Relaxed point defects in SiC (P63mc)

Each is one defect in a periodic cell, named by the atoms that it adds and removes. Nearby atoms may have rearranged, and its site needn't be the most stable one. Unless it was free, the lattice is the bulk crystal's, which may come from another functional.

One interstitial Pd atom (C32PdSi32, charge +2), loosely relaxed in r2SCAN:
65
Lattice="7.6885 2.6634 -5.0481 -1.5377 7.9901 -5.0481 7.6885 2.6634 5.0481" pbc="T T T"
C 7.789 9.647 -8.185
C 4.548 9.651 -8.18
Si 6.166 8.721 -7.468
C 7.701 6.285 -5.747
C 10.772 11.515 -5.657
C 4.633 6.196 -5.635
C 3.087 8.843 -5.628
C 6.163 8.86 -5.623
C 9.257 8.858 -5.64
Si 7.701 4.526 -5.217
Si 12.295 12.396 -5.062
Si 4.624 4.422 -5.029
Si 3.097 7.071 -5.007
Si 6.162 7.085 -5.016
Si 9.238 7.09 -5.031
Si 4.618 9.727 -4.987
Si 7.719 9.721 -4.987
Si 10.784 9.747 -5.012
C 7.681 4.842 -3.373
Pd 7.708 3.001 -3.209
C 1.553 4.411 -3.144
C 4.551 4.447 -3.127
C 10.86 4.442 -3.127
C 3.093 7.084 -3.115
C 6.126 7.123 -3.121
C 9.264 7.098 -3.132
C 12.295 7.092 -3.101
C 7.711 9.737 -3.11
C 10.777 9.729 -3.123
C 13.833 9.713 -3.143
C 4.649 9.757 -3.113
Si 3.038 3.517 -2.479
Si 1.608 6.138 -2.471
Si 4.62 6.21 -2.476
Si 10.784 6.201 -2.474
Si 12.302 8.843 -2.479
Si 3.152 8.853 -2.494
Si 6.169 8.884 -2.483
Si 9.251 8.862 -2.494
Si 10.731 11.457 -2.454
Si 7.688 6.36 -2.446
Si 5.783 3.424 -2.308
Si 9.632 3.414 -2.308
C 1.56 0.877 -0.625
C 3.083 3.529 -0.587
C 4.625 6.194 -0.592
C 7.702 6.208 -0.591
C 10.781 6.186 -0.591
C 13.845 6.208 -0.624
C 9.267 8.847 -0.616
C 6.17 8.857 -0.593
C 6.111 3.529 -0.523
C 9.291 3.523 -0.524
Si 3.09 1.753 0.025
Si 7.702 4.424 0.007
Si 6.151 7.086 0.026
Si 9.255 7.083 0.025
Si 7.74 9.725 -0.018
Si 4.584 4.443 0.084
Si 10.816 4.436 0.081
C 7.703 4.42 1.905
C 10.792 4.417 1.949
Si 6.154 3.541 2.532
Si 9.242 3.526 2.53
Si 7.701 6.208 2.498

One interstitial Pd atom (C32PdSi32, charge +4), loosely relaxed in r2SCAN:
65
Lattice="7.6885 2.6634 -5.0481 -1.5377 7.9901 -5.0481 7.6885 2.6634 5.0481" pbc="T T T"
C 4.635 9.804 -8.19
C 7.665 9.788 -8.191
Si 6.141 8.841 -7.514
Si 3.055 8.864 -7.539
C 4.631 6.206 -5.656
C 7.687 6.307 -5.742
C 3.071 8.866 -5.661
C 9.222 8.862 -5.675
C 10.696 11.478 -5.689
C 6.142 8.871 -5.648
Si 12.175 12.298 -5.12
Si 4.593 4.458 -4.993
Si 3.108 7.088 -5.038
Si 6.138 7.1 -5.028
Si 9.235 7.097 -5.038
Si 4.604 9.733 -5.015
Si 7.692 9.723 -5.025
Si 10.75 9.731 -5.035
Pd 7.69 3.02 -4.305
C 1.558 4.469 -3.17
C 3.08 7.099 -3.152
C 9.232 7.089 -3.153
C 13.808 9.779 -3.163
C 4.607 4.438 -3.109
C 10.763 4.436 -3.118
C 6.148 7.089 -3.141
C 12.276 7.109 -3.11
C 4.607 9.723 -3.135
C 7.696 9.717 -3.144
C 10.777 9.775 -3.146
C 7.688 4.424 -2.762
Si 0.001 3.706 -2.593
Si 3.071 3.56 -2.487
Si 1.585 6.22 -2.508
Si 4.611 6.215 -2.502
Si 10.756 6.208 -2.492
Si 7.689 6.26 -2.517
Si 3.061 8.848 -2.529
Si 6.153 8.854 -2.538
Si 9.257 8.851 -2.541
Si 12.297 8.877 -2.493
Si 9.303 3.578 -2.354
Si 6.067 3.585 -2.348
Si -0.001 1.896 -0.954
C 9.307 8.816 -0.658
C 1.599 0.852 -0.643
C 3.069 3.548 -0.603
C 4.605 6.206 -0.613
C 7.695 6.203 -0.582
C 10.787 6.186 -0.604
C 13.783 6.181 -0.639
C 6.154 8.865 -0.636
C 6.123 3.537 -0.488
C 9.233 3.532 -0.494
Si 7.823 9.627 -0.072
Si 3.096 1.799 0.048
Si 4.58 4.449 0.048
Si 7.68 4.435 0.035
Si 10.769 4.435 0.044
Si 6.129 7.081 0.012
Si 9.268 7.071 -0.001
C 10.78 4.45 1.931
C 7.688 4.45 2.055
Si 6.077 3.484 2.447
Si 9.293 3.476 2.445

One interstitial Pd atom (C32PdSi32), loosely relaxed in r2SCAN:
65
Lattice="7.6885 2.6634 -5.0481 -1.5377 7.9901 -5.0481 7.6885 2.6634 5.0481" pbc="T T T"
Pd 6.188 10.594 -8.45
C 4.342 9.774 -8.203
Si 3.01 8.839 -7.517
Si 6.227 8.686 -7.44
C 7.696 6.251 -5.679
C 10.73 11.52 -5.684
C 4.627 6.221 -5.645
C 3.064 8.863 -5.631
C 6.16 8.86 -5.604
C 9.258 8.863 -5.628
Si 7.675 4.502 -5.056
Si 12.224 12.422 -5.06
Si 4.606 4.448 -5.023
Si 3.091 7.095 -5.011
Si 6.16 7.089 -4.986
Si 9.235 7.099 -5.011
Si 4.603 9.764 -5.027
Si 7.713 9.756 -5.014
Si 10.774 9.765 -5.011
C 1.56 4.406 -3.121
C 4.542 4.491 -3.132
C 10.814 4.48 -3.135
C 7.623 4.647 -3.136
C 0.234 6.964 -3.132
C 3.118 7.107 -3.123
C 6.155 7.133 -3.111
C 9.237 7.117 -3.122
C 12.286 7.114 -3.12
C 13.836 9.695 -3.134
C 4.615 9.783 -3.131
C 7.696 9.763 -3.122
C 10.761 9.753 -3.122
Si 0.019 3.536 -2.512
Si 3.066 3.525 -2.491
Si 1.645 6.159 -2.462
Si 4.631 6.244 -2.489
Si 10.768 6.235 -2.49
Si 7.694 6.29 -2.469
Si 3.089 8.873 -2.514
Si 6.146 8.898 -2.503
Si 9.242 8.872 -2.512
Si 12.289 8.869 -2.489
Si 5.991 3.641 -2.434
Si 9.379 3.632 -2.404
C 1.544 0.891 -0.611
C 3.079 3.547 -0.596
C 6.13 3.565 -0.577
C 9.24 3.559 -0.562
C 4.621 6.217 -0.595
C 7.697 6.236 -0.582
C 10.769 6.204 -0.596
C 13.818 6.234 -0.626
C 6.145 8.876 -0.611
C 9.276 8.852 -0.633
Si 3.072 1.775 0.024
Si 4.597 4.45 0.05
Si 7.683 4.452 0.024
Si 6.151 7.11 0.024
Si 9.243 7.096 0.038
Si 7.763 9.722 -0.012
Si 10.775 4.44 0.059
C 7.676 4.429 1.918
C 10.732 4.421 1.937
Si 9.206 3.546 2.546
Si 6.134 3.564 2.539

One interstitial Pd atom (C32PdSi32, charge -2), loosely relaxed in r2SCAN:
65
Lattice="7.6885 2.6634 -5.0481 -1.5377 7.9901 -5.0481 7.6885 2.6634 5.0481" pbc="T T T"
Pd 6.128 10.159 -8.199
Si 6.761 8.371 -7.214
C 10.726 11.526 -5.698
C 4.611 6.224 -5.641
C 7.691 6.208 -5.642
C 3.055 8.871 -5.644
C 9.257 8.882 -5.607
C 6.159 8.83 -5.506
Si 0.077 7.147 -5.078
Si 7.682 4.446 -5.031
Si 4.606 4.454 -5.014
Si 3.07 7.101 -4.991
Si 9.227 7.105 -5.021
Si 4.603 9.757 -5.035
Si 7.707 9.764 -4.986
Si 10.778 9.781 -5.013
Si 12.202 12.467 -5.044
Si 6.146 7.063 -4.939
C 5.659 1.993 -3.267
C 0.452 7.348 -3.305
C 1.579 4.386 -3.17
C 13.825 9.605 -3.156
C 4.55 4.543 -3.123
C 7.674 4.515 -3.139
C 10.812 4.542 -3.139
C 3.096 7.111 -3.112
C 6.156 7.097 -3.08
C 9.228 7.111 -3.126
C 12.282 7.128 -3.122
C 4.603 9.782 -3.129
C 7.695 9.775 -3.102
C 10.763 9.775 -3.121
Si 3.074 3.544 -2.52
Si 0.034 3.551 -2.495
Si 6.006 3.627 -2.477
Si 9.335 3.643 -2.488
Si 7.69 6.238 -2.487
Si 4.59 6.267 -2.48
Si 10.783 6.255 -2.497
Si 3.062 8.874 -2.526
Si 6.144 8.891 -2.499
Si 9.238 8.879 -2.513
Si 12.294 8.886 -2.487
Si 10.68 11.541 -2.493
Si 1.463 6.131 -2.448
C 1.533 0.929 -0.646
C 3.082 3.565 -0.618
C 6.123 3.57 -0.593
C 9.231 3.562 -0.601
C 4.618 6.231 -0.596
C 7.697 6.224 -0.603
C 10.777 6.212 -0.609
C 13.825 6.252 -0.637
C 6.143 8.896 -0.602
C 9.259 8.856 -0.648
Si 3.069 1.794 0.021
Si 7.68 4.443 0.018
Si 10.766 4.441 0.041
Si 4.599 4.464 0.042
Si 6.152 7.116 0.036
Si 9.243 7.098 0.015
C 7.666 4.417 1.905
C 10.679 4.428 1.925
Si 6.133 3.572 2.532
Si 9.178 3.564 2.537

One interstitial Pd atom (C32PdSi32, charge -4), loosely relaxed in r2SCAN:
65
Lattice="7.6885 2.6634 -5.0481 -1.5377 7.9901 -5.0481 7.6885 2.6634 5.0481" pbc="T T T"
C 4.3 9.939 -8.289
Pd 6.387 10.596 -8.041
Si 3.075 8.877 -7.559
Si 6.763 8.427 -7.349
C 3.088 8.862 -5.67
C 9.267 8.877 -5.661
C 10.746 11.528 -5.688
C 4.63 6.225 -5.643
C 7.705 6.183 -5.638
C 6.195 8.844 -5.587
Si 4.623 9.764 -5.053
Si 7.647 4.426 -5.041
Si 4.611 4.452 -5.01
Si 3.084 7.101 -5.023
Si 6.183 7.079 -4.955
Si 9.223 7.099 -5.041
Si 7.715 9.769 -5.008
Si 10.783 9.772 -5.031
Si 12.254 12.463 -5.027
C 0.227 6.695 -3.396
C 10.851 4.452 -3.185
C 7.374 4.611 -3.241
C 9.228 7.169 -3.179
C 13.758 9.643 -3.179
C 1.599 4.331 -3.141
C 4.49 4.523 -3.116
C 3.104 7.104 -3.131
C 6.168 7.114 -3.085
C 12.24 7.094 -3.106
C 4.605 9.781 -3.146
C 7.684 9.772 -3.114
C 10.767 9.774 -3.138
Si 3.066 3.509 -2.49
Si 0.005 3.632 -2.45
Si 5.951 3.637 -2.49
Si 1.589 6.102 -2.497
Si 10.665 6.18 -2.469
Si 4.617 6.254 -2.496
Si 3.069 8.863 -2.528
Si 6.13 8.882 -2.517
Si 9.242 8.892 -2.538
Si 12.278 8.858 -2.495
Si 7.8 6.187 -2.444
Si 9.263 4.223 -2.245
C 13.806 6.225 -0.656
C 9.284 8.854 -0.683
C 1.532 0.882 -0.632
C 3.081 3.531 -0.604
C 6.118 3.577 -0.588
C 4.608 6.206 -0.613
C 10.784 6.215 -0.585
C 7.67 6.251 -0.568
C 6.106 8.893 -0.643
C 9.246 3.587 -0.475
Si 7.719 9.712 -0.057
Si 3.073 1.748 0.014
Si 6.125 7.13 0.036
Si 9.233 7.102 0.043
Si 4.586 4.442 0.062
Si 7.668 4.47 0.076
Si 10.795 4.45 0.09
C 7.649 4.449 1.947
C 10.745 4.404 1.959
Si 6.108 3.563 2.529
Si 9.186 3.563 2.543

One interstitial Pd atom (C32PdSi32, charge -3, atomic moments summing to 0.4 μB), loosely relaxed in r2SCAN:
65
Lattice="7.6885 2.6634 -5.0481 -1.5377 7.9901 -5.0481 7.6885 2.6634 5.0481" pbc="T T T"
Pd 6.158 10.128 -8.253
Si 2.995 8.885 -7.535
Si 6.736 8.37 -7.171
C 10.727 11.527 -5.692
C 4.603 6.225 -5.641
C 7.688 6.196 -5.632
C 3.052 8.873 -5.637
C 9.25 8.878 -5.598
C 6.139 8.818 -5.469
Si 0.077 7.163 -5.086
Si 7.686 4.416 -5.014
Si 4.604 4.456 -5.02
Si 3.066 7.106 -4.982
Si 9.227 7.099 -5.017
Si 4.602 9.755 -5.023
Si 7.69 9.762 -4.998
Si 10.775 9.775 -5.012
Si 12.216 12.478 -5.043
Si 6.141 7.06 -4.942
C 5.678 1.986 -3.262
C 0.504 7.387 -3.341
C 1.574 4.391 -3.165
C 13.822 9.611 -3.159
C 4.561 4.535 -3.129
C 7.676 4.522 -3.126
C 10.813 4.552 -3.141
C 3.107 7.108 -3.104
C 6.161 7.091 -3.078
C 9.232 7.114 -3.126
C 12.281 7.133 -3.13
C 4.6 9.788 -3.123
C 7.695 9.776 -3.109
C 10.763 9.78 -3.118
Si 3.075 3.549 -2.52
Si 0.027 3.556 -2.486
Si 6.032 3.616 -2.48
Si 9.332 3.641 -2.493
Si 7.693 6.244 -2.479
Si 4.596 6.261 -2.48
Si 10.785 6.261 -2.498
Si 3.06 8.874 -2.522
Si 6.143 8.885 -2.508
Si 9.238 8.88 -2.513
Si 12.295 8.887 -2.488
Si 1.442 6.141 -2.442
C 1.536 0.935 -0.661
C 9.256 8.85 -0.65
C 3.079 3.565 -0.62
C 6.118 3.568 -0.593
C 9.23 3.559 -0.604
C 4.613 6.229 -0.596
C 7.694 6.222 -0.596
C 10.773 6.213 -0.611
C 13.816 6.258 -0.642
C 6.141 8.886 -0.619
Si 3.062 1.79 0.021
Si 7.682 4.436 0.02
Si 10.763 4.444 0.036
Si 4.59 4.465 0.032
Si 6.147 7.119 0.031
Si 9.238 7.093 0.02
C 7.668 4.42 1.903
C 10.683 4.434 1.92
Si 6.13 3.579 2.532
Si 9.181 3.569 2.53

One interstitial Pd atom (C32PdSi32, charge -1, atomic moments summing to 0.4 μB), loosely relaxed in r2SCAN:
65
Lattice="7.6885 2.6634 -5.0481 -1.5377 7.9901 -5.0481 7.6885 2.6634 5.0481" pbc="T T T"
Pd 6.073 10.258 -8.24
Si 6.681 8.457 -7.287
C 7.7 6.211 -5.651
C 10.723 11.524 -5.702
C 4.622 6.228 -5.645
C 3.066 8.872 -5.647
C 9.26 8.872 -5.623
C 6.184 8.834 -5.537
Si 0.066 7.112 -5.062
Si 12.193 12.47 -5.055
Si 4.608 4.455 -5.018
Si 7.684 4.45 -5.03
Si 3.086 7.104 -5.013
Si 6.162 7.066 -4.955
Si 9.232 7.098 -5.018
Si 4.614 9.763 -5.047
Si 7.719 9.765 -4.987
Si 10.779 9.78 -5.013
C 5.629 2.006 -3.278
C 0.349 7.185 -3.205
C 13.847 9.627 -3.151
C 1.561 4.41 -3.142
C 7.67 4.533 -3.136
C 10.798 4.506 -3.141
C 4.53 4.553 -3.127
C 3.115 7.127 -3.126
C 6.163 7.105 -3.09
C 9.23 7.112 -3.125
C 12.28 7.123 -3.122
C 4.61 9.781 -3.137
C 7.701 9.767 -3.105
C 10.766 9.771 -3.123
Si 0.032 3.52 -2.496
Si 3.068 3.54 -2.51
Si 9.329 3.624 -2.462
Si 5.976 3.652 -2.468
Si 1.609 6.167 -2.464
Si 7.695 6.243 -2.484
Si 10.773 6.243 -2.495
Si 4.61 6.273 -2.481
Si 3.07 8.884 -2.525
Si 6.149 8.892 -2.498
Si 9.244 8.875 -2.507
Si 12.297 8.885 -2.488
Si 10.677 11.538 -2.493
C 1.542 0.905 -0.617
C 3.082 3.558 -0.611
C 6.122 3.574 -0.593
C 9.232 3.558 -0.59
C 4.619 6.23 -0.595
C 7.7 6.226 -0.598
C 10.775 6.21 -0.602
C 13.826 6.255 -0.643
C 6.14 8.892 -0.599
C 9.264 8.859 -0.634
Si 3.076 1.789 0.018
Si 7.681 4.443 0.018
Si 10.767 4.441 0.05
Si 4.598 4.46 0.045
Si 6.154 7.114 0.029
Si 9.242 7.099 0.024
C 7.672 4.411 1.908
C 10.673 4.427 1.933
Si 6.133 3.57 2.531
Si 9.183 3.548 2.55

One interstitial Pd atom (C32PdSi32, charge +1, atomic moments summing to 0.6 μB), loosely relaxed in r2SCAN:
65
Lattice="7.6885 2.6634 -5.0481 -1.5377 7.9901 -5.0481 7.6885 2.6634 5.0481" pbc="T T T"
Pd 6.024 10.422 -8.351
C 4.128 9.941 -8.313
C 7.915 9.718 -8.177
Si 6.479 8.59 -7.369
C 7.705 6.234 -5.666
C 10.714 11.516 -5.706
C 4.628 6.226 -5.644
C 6.193 8.837 -5.583
C 3.073 8.872 -5.642
C 9.26 8.867 -5.629
Si 7.689 4.475 -5.057
Si 12.198 12.442 -5.122
Si 4.608 4.453 -5.033
Si 3.093 7.099 -5.02
Si 6.165 7.065 -4.969
Si 9.242 7.098 -5.01
Si 4.616 9.761 -5.04
Si 7.728 9.763 -4.99
Si 10.78 9.771 -5.017
C 1.548 4.424 -3.122
C 4.534 4.511 -3.136
C 10.796 4.477 -3.139
C 7.682 4.57 -3.143
C 3.111 7.113 -3.133
C 6.164 7.104 -3.101
C 9.244 7.117 -3.122
C 12.288 7.12 -3.116
C 13.869 9.678 -3.131
C 4.621 9.771 -3.141
C 7.705 9.76 -3.109
C 10.78 9.773 -3.126
Si 3.056 3.539 -2.492
Si 1.654 6.174 -2.462
Si 10.773 6.235 -2.489
Si 4.626 6.257 -2.48
Si 7.714 6.269 -2.474
Si 3.082 8.878 -2.528
Si 6.155 8.886 -2.504
Si 9.252 8.875 -2.504
Si 12.303 8.877 -2.48
Si 10.648 11.518 -2.47
Si 9.35 3.617 -2.423
Si 5.998 3.72 -2.4
C 1.547 0.889 -0.6
C 3.084 3.552 -0.601
C 6.13 3.574 -0.565
C 9.23 3.552 -0.577
C 4.626 6.222 -0.59
C 7.704 6.226 -0.59
C 10.772 6.208 -0.596
C 13.826 6.246 -0.643
C 6.142 8.881 -0.601
C 9.27 8.859 -0.624
Si 3.077 1.784 0.022
Si 7.689 4.449 0.03
Si 10.761 4.442 0.044
Si 6.162 7.108 0.024
Si 9.245 7.099 0.033
Si 7.753 9.741 -0.02
Si 4.592 4.456 0.06
C 7.683 4.412 1.915
C 10.688 4.438 1.929
Si 6.138 3.563 2.528
Si 7.729 6.159 2.545
Si 9.198 3.535 2.557

One interstitial Pd atom (C32PdSi32, charge +3, atomic moments summing to 0.8 μB), relaxed in r2SCAN:
65
Lattice="7.6885 2.6634 -5.0481 -1.5377 7.9901 -5.0481 7.6885 2.6634 5.0481" pbc="T T T"
C 4.607 9.774 -8.168
C 7.703 9.755 -8.164
Si 6.144 8.846 -7.522
Si 3.063 8.861 -7.534
C 4.624 6.209 -5.658
C 7.688 6.304 -5.744
C 3.075 8.863 -5.654
C 6.146 8.871 -5.65
C 9.23 8.856 -5.661
C 10.707 11.484 -5.687
Si 12.184 12.328 -5.096
Si 4.591 4.452 -5.015
Si 3.1 7.089 -5.033
Si 6.14 7.098 -5.031
Si 9.236 7.091 -5.037
Si 4.606 9.729 -5.017
Si 7.696 9.72 -5.023
Si 10.754 9.734 -5.032
Pd 7.691 3.084 -4.286
C 1.564 4.458 -3.166
C 9.225 7.085 -3.15
C 13.808 9.776 -3.161
C 4.611 4.437 -3.121
C 10.764 4.433 -3.124
C 3.083 7.092 -3.147
C 6.15 7.092 -3.139
C 12.265 7.113 -3.132
C 4.607 9.724 -3.141
C 7.696 9.719 -3.145
C 10.769 9.768 -3.142
C 7.689 4.429 -2.749
Si 0.001 3.696 -2.592
Si 3.075 3.553 -2.497
Si 1.581 6.21 -2.496
Si 4.613 6.214 -2.506
Si 10.751 6.206 -2.499
Si 7.688 6.258 -2.504
Si 3.065 8.846 -2.527
Si 6.152 8.863 -2.529
Si 9.252 8.85 -2.535
Si 12.291 8.876 -2.498
Si 6.066 3.568 -2.36
Si 9.306 3.558 -2.364
Si -0.005 1.879 -0.942
C 1.628 0.861 -0.682
C 13.746 6.187 -0.688
C 9.293 8.822 -0.65
C 3.074 3.547 -0.61
C 4.609 6.21 -0.616
C 7.689 6.207 -0.574
C 10.774 6.189 -0.609
C 6.154 8.881 -0.625
C 6.124 3.535 -0.494
C 9.236 3.531 -0.497
Si 3.099 1.791 0.033
Si 7.68 4.434 0.039
Si 10.776 4.436 0.04
Si 4.579 4.452 0.039
Si 6.128 7.092 0.014
Si 9.261 7.076 0.004
Si 7.814 9.658 -0.044
C 10.79 4.447 1.917
C 7.685 4.444 2.052
Si 6.057 3.489 2.45
Si 9.309 3.482 2.451
